Relaxed crystal structures

EuBe2N2 (I4/mcm), relaxed in r2SCAN:
{"group": "I4/mcm", "cell": {"a": 5.57, "c": 7.361}, "sites": [["Eu", "4a", 0, 0, 0.25], ["Be", "8h", 0.1264, 0.6264, 0], ["N", "8h", 0.3309, 0.8309, 0]]}

Li2EuN2 (P-3m1), relaxed in r2SCAN:
{"group": "P-3m1", "cell": {"a": 3.517, "c": 5.508}, "sites": [["Eu", "1a", 0, 0, 0], ["Li", "2d", "1/3", "2/3", 0.6094], ["N", "2d", "1/3", "2/3", 0.2344]]}

EuFe2Ge2 (I4/mmm), relaxed in r2SCAN:
{"group": "I4/mmm", "cell": {"a": 4.037, "c": 10.88}, "sites": [["Eu", "2a", 0, 0, 0], ["Fe", "4d", 0, 0.5, 0.25], ["Ge", "4e", 0, 0, 0.3809]]}
